Relaxed point defects in BeS (P63mc)

Each is one defect in a periodic cell, named by the atoms that it adds and removes. Nearby atoms may have rearranged, and its site needn't be the most stable one. Unless it was free, the lattice is the bulk crystal's, which may come from another functional.

P in place of one S atom (Be36PS35, charge +1, atomic moments summing to 1.2 μB), loosely relaxed in r2SCAN+rVV10:
72
Lattice="10.2795 0 0 5.1398 8.9023 0 0 0 11.3016" pbc="T T T"
P 10.271 2.058 2.039
S 3.424 2 2.091
S 6.854 2.001 2.097
S 11.99 4.94 2.113
S 5.136 4.952 2.109
S 8.559 4.953 2.116
S 6.848 7.91 2.097
S 10.28 7.917 2.109
S 13.718 7.923 2.103
Be 5.143 0.973 2.842
Be 3.431 3.977 2.839
Be 6.846 3.982 2.841
Be 5.144 6.922 2.837
Be 8.575 6.93 2.838
Be 11.977 6.932 2.845
Be 1.841 0.911 2.864
Be 8.45 0.939 2.9
Be 10.253 4.035 2.927
S 1.707 1.002 4.93
S 5.141 0.998 4.934
S 3.427 3.97 4.94
S 6.856 3.97 4.943
S 5.142 6.929 4.936
S 8.567 6.937 4.939
S 11.996 6.938 4.941
S 8.564 1 4.954
S 10.279 3.992 4.988
Be 3.432 1.998 5.648
Be 6.847 7.906 5.65
Be 6.843 1.999 5.66
Be 10.278 1.998 5.662
Be 5.139 4.949 5.658
Be 8.554 4.961 5.676
Be 12.003 4.959 5.674
Be 10.278 7.919 5.657
Be 13.712 7.903 5.659
S 3.432 1.981 7.751
S 6.853 1.981 7.762
S 10.283 1.974 7.76
S 5.141 4.946 7.765
S 8.566 4.946 7.779
S 11.995 4.947 7.778
S 6.856 7.906 7.752
S 10.281 7.913 7.763
S 13.706 7.909 7.76
Be 1.733 0.98 8.443
Be 5.146 0.989 8.465
Be 8.567 0.984 8.453
Be 3.434 3.961 8.473
Be 6.854 3.962 8.476
Be 10.283 3.954 8.469
Be 5.146 6.925 8.468
Be 8.575 6.927 8.473
Be 11.994 6.928 8.476
S 1.758 0.964 10.547
S 5.156 0.989 10.582
S 8.566 0.977 10.568
S 10.291 3.944 10.602
S 3.437 3.959 10.587
S 6.863 3.96 10.59
S 5.15 6.924 10.584
S 8.583 6.916 10.588
S 11.999 6.919 10.591
Be 10.318 1.907 11.199
Be 3.441 1.979 11.268
Be 6.862 1.981 11.275
Be 5.145 4.944 11.293
Be 8.572 4.936 11.299
Be 12 4.936 11.295
Be 6.865 7.897 11.276
Be 10.286 7.911 11.291
Be 13.711 7.903 11.281

P in place of one S atom (Be70PS69, charge -1), relaxed in r2SCAN+rVV10:
140
Lattice="10.2795 5.9349 -5.6508 3.4265 11.8698 5.6508 11.9928 -2.9674 5.6508" pbc="T T T"
S 8.55 4.932 -3.538
S 12.005 4.934 -3.538
P 10.279 7.914 -3.538
Be 6.858 3.953 -2.831
Be 10.279 3.974 -2.837
Be 8.592 6.941 -2.831
Be 11.966 6.943 -2.831
S 1.721 0.985 -0.736
S 6.849 3.953 -0.713
S 10.278 3.961 -0.715
S 13.705 3.954 -0.716
S 17.131 3.955 -0.716
S 8.554 6.916 -0.694
S 12.003 6.917 -0.694
S 15.423 6.923 -0.712
S 10.279 9.904 -0.693
S 13.702 9.889 -0.713
S 11.994 12.862 -0.712
Be 3.415 1.971 0.009
Be 6.851 1.979 0.001
Be 10.278 1.988 -0.003
Be 13.707 1.982 -0.001
Be 5.133 4.942 -0.001
Be 15.417 4.944 -0.004
Be 18.856 4.938 0.007
Be 8.561 4.953 0.001
Be 11.992 4.954 0.001
Be 6.857 7.905 0.001
Be 10.278 7.913 -0.02
Be 13.699 7.906 0
Be 17.137 7.907 0
Be 8.572 10.877 0.001
Be 11.983 10.879 0.001
Be 15.411 10.877 -0.004
Be 13.703 13.856 0
S 5.141 -0.99 2.111
S 3.448 1.974 2.114
S 6.862 1.98 2.113
S 10.279 1.982 2.108
S 13.708 1.982 2.108
S 17.129 1.977 2.111
S 5.141 4.947 2.112
S 8.565 4.947 2.118
S 11.989 4.945 2.117
S 15.409 4.948 2.109
S 18.823 4.94 2.112
S 1.718 4.967 2.114
S 6.852 7.912 2.118
S 10.279 7.914 2.113
S 13.705 7.915 2.117
S 17.131 7.913 2.112
S 20.555 7.932 2.113
S 8.563 10.879 2.117
S 11.993 10.88 2.117
S 15.417 10.88 2.111
S 18.842 10.887 2.111
S 10.276 13.84 2.11
S 13.705 13.847 2.112
S 17.135 13.844 2.111
Be 5.141 0.997 2.821
Be 8.571 0.991 2.828
Be 11.994 0.998 2.827
Be 15.419 0.991 2.828
Be 3.414 3.951 2.815
Be 6.853 3.958 2.826
Be 10.278 3.958 2.828
Be 13.702 3.96 2.827
Be 17.13 3.964 2.82
Be 5.14 6.924 2.826
Be 8.569 6.927 2.825
Be 11.989 6.926 2.824
Be 15.419 6.926 2.823
Be 18.86 6.916 2.814
Be 22.273 6.893 2.821
Be 6.852 9.89 2.828
Be 10.278 9.889 2.824
Be 13.705 9.892 2.825
Be 17.132 9.891 2.822
Be 20.554 9.887 2.818
Be 8.566 12.855 2.827
Be 11.993 12.86 2.823
Be 15.418 12.86 2.822
Be 18.844 12.859 2.823
Be 17.124 15.826 2.818
S 10.273 -1.982 4.914
S 8.571 0.988 4.937
S 11.993 0.998 4.915
S 15.414 0.986 4.937
S 6.852 3.956 4.94
S 10.279 3.958 4.938
S 13.706 3.96 4.937
S 17.128 3.955 4.938
S 5.138 6.924 4.94
S 8.567 6.925 4.94
S 11.994 6.926 4.938
S 15.422 6.924 4.935
S 18.849 6.92 4.936
S 3.428 9.896 4.937
S 6.854 9.89 4.937
S 10.282 9.891 4.938
S 13.707 9.892 4.936
S 17.133 9.891 4.934
S 20.557 9.892 4.935
S 8.569 12.857 4.937
S 11.994 12.861 4.935
S 15.419 12.86 4.934
S 18.844 12.858 4.934
S 22.27 12.858 4.934
Be 17.14 7.908 5.648
Be 18.849 10.88 5.649
Be 22.269 10.881 5.648
Be 20.559 13.848 5.65
Be 11.992 -0.989 5.684
Be 10.292 1.972 5.659
Be 13.694 1.973 5.66
Be 8.567 4.945 5.65
Be 11.992 4.945 5.651
Be 15.418 4.944 5.652
Be 6.852 7.915 5.65
Be 10.28 7.914 5.651
Be 13.708 7.912 5.65
Be 5.14 10.895 5.659
Be 8.565 10.881 5.651
Be 11.993 10.884 5.65
Be 15.421 10.882 5.653
Be 23.983 13.862 5.658
S 11.992 4.949 7.762
S 15.424 4.954 7.764
S 10.279 7.914 7.763
S 13.707 7.911 7.758
S 17.135 7.913 7.759
S 11.99 10.884 7.758
S 15.42 10.882 7.759
S 18.85 10.883 7.758
Be 13.712 3.955 8.472
Be 11.994 6.923 8.475
Be 15.423 6.929 8.479
Be 10.278 9.894 8.475
Be 13.701 9.89 8.477
Be 17.14 9.891 8.478

P in place of one S atom (Be70PS69, atomic moments summing to 0.6 μB), loosely relaxed in r2SCAN+rVV10:
140
Lattice="10.2795 5.9349 -5.6508 3.4265 11.8698 5.6508 11.9928 -2.9674 5.6508" pbc="T T T"
P 10.356 7.96 -3.59
S 12.014 4.897 -3.544
S 8.587 4.957 -3.542
Be 10.293 3.944 -2.824
Be 6.858 3.96 -2.825
Be 11.972 6.837 -2.791
Be 8.507 6.883 -2.748
S 1.722 0.977 -0.747
S 6.856 3.957 -0.714
S 10.283 3.954 -0.714
S 13.707 3.952 -0.714
S 17.134 3.957 -0.712
S 8.566 6.921 -0.685
S 11.995 6.906 -0.691
S 15.415 6.923 -0.716
S 10.267 9.9 -0.691
S 13.695 9.885 -0.716
S 11.99 12.855 -0.716
Be 3.412 1.97 -0.007
Be 6.85 1.976 -0.001
Be 10.275 1.975 -0.006
Be 13.707 1.975 -0.007
Be 5.134 4.941 -0.003
Be 8.57 4.933 0.011
Be 11.995 4.936 0.013
Be 15.417 4.945 -0.003
Be 18.855 4.943 -0.013
Be 6.845 7.92 0.01
Be 10.295 7.921 0.007
Be 13.702 7.907 0.003
Be 17.128 7.91 -0.004
Be 8.561 10.887 0.012
Be 11.985 10.879 0.004
Be 15.409 10.874 -0.003
Be 13.702 13.844 -0.004
S 5.139 -0.994 2.11
S 3.392 1.965 2.11
S 6.84 1.977 2.111
S 10.271 1.979 2.101
S 13.711 1.981 2.101
S 17.14 1.982 2.109
S 1.685 4.928 2.11
S 5.129 4.94 2.11
S 8.563 4.942 2.117
S 11.994 4.939 2.121
S 15.426 4.948 2.11
S 18.872 4.956 2.109
S 6.848 7.913 2.117
S 10.276 7.912 2.118
S 13.703 7.913 2.114
S 17.125 7.912 2.109
S 20.527 7.959 2.106
S 8.56 10.886 2.12
S 11.99 10.878 2.115
S 15.415 10.878 2.109
S 18.835 10.892 2.108
S 13.701 13.842 2.11
S 17.135 13.834 2.108
S 10.283 13.853 2.11
Be 5.124 0.986 2.822
Be 8.562 0.99 2.822
Be 11.992 1 2.808
Be 15.42 0.992 2.823
Be 3.406 3.947 2.82
Be 6.845 3.955 2.826
Be 10.279 3.953 2.828
Be 13.711 3.954 2.828
Be 17.139 3.96 2.826
Be 5.134 6.92 2.826
Be 8.563 6.923 2.828
Be 11.991 6.922 2.826
Be 15.415 6.926 2.824
Be 18.845 6.942 2.825
Be 6.849 9.895 2.828
Be 10.275 9.892 2.826
Be 13.704 9.891 2.825
Be 17.131 9.893 2.821
Be 20.547 9.917 2.825
Be 8.565 12.866 2.828
Be 11.992 12.855 2.824
Be 15.419 12.856 2.822
Be 18.849 12.862 2.822
Be 17.146 15.804 2.825
Be 22.191 6.952 2.856
S 10.277 -1.982 4.916
S 8.563 0.987 4.934
S 11.988 1.002 4.905
S 15.416 0.987 4.935
S 6.848 3.955 4.937
S 10.275 3.958 4.937
S 13.708 3.955 4.939
S 17.136 3.956 4.937
S 5.136 6.919 4.937
S 8.565 6.922 4.937
S 11.991 6.922 4.936
S 15.418 6.921 4.934
S 18.847 6.925 4.936
S 3.425 9.887 4.934
S 6.852 9.885 4.937
S 10.277 9.889 4.937
S 13.705 9.89 4.936
S 17.132 9.889 4.933
S 20.557 9.893 4.937
S 8.565 12.86 4.94
S 11.99 12.857 4.934
S 15.418 12.857 4.933
S 18.848 12.859 4.933
S 22.274 12.858 4.938
Be 12.001 -0.984 5.609
Be 10.28 1.978 5.644
Be 13.693 1.971 5.644
Be 8.561 4.945 5.648
Be 11.99 4.943 5.649
Be 15.417 4.944 5.649
Be 6.85 7.908 5.649
Be 10.278 7.911 5.65
Be 13.703 7.91 5.645
Be 17.129 7.909 5.644
Be 5.139 10.88 5.644
Be 8.562 10.878 5.649
Be 11.989 10.878 5.646
Be 15.418 10.879 5.646
Be 18.845 10.882 5.644
Be 22.271 10.878 5.648
Be 20.559 13.847 5.647
Be 23.988 13.855 5.638
S 15.413 4.938 7.761
S 11.989 4.951 7.761
S 10.281 7.916 7.762
S 13.707 7.913 7.755
S 17.129 7.907 7.751
S 11.992 10.882 7.755
S 15.423 10.884 7.754
S 18.85 10.885 7.752
Be 13.695 3.949 8.473
Be 11.996 6.929 8.474
Be 15.417 6.923 8.472
Be 10.283 9.894 8.475
Be 13.707 9.894 8.462
Be 17.14 9.888 8.459
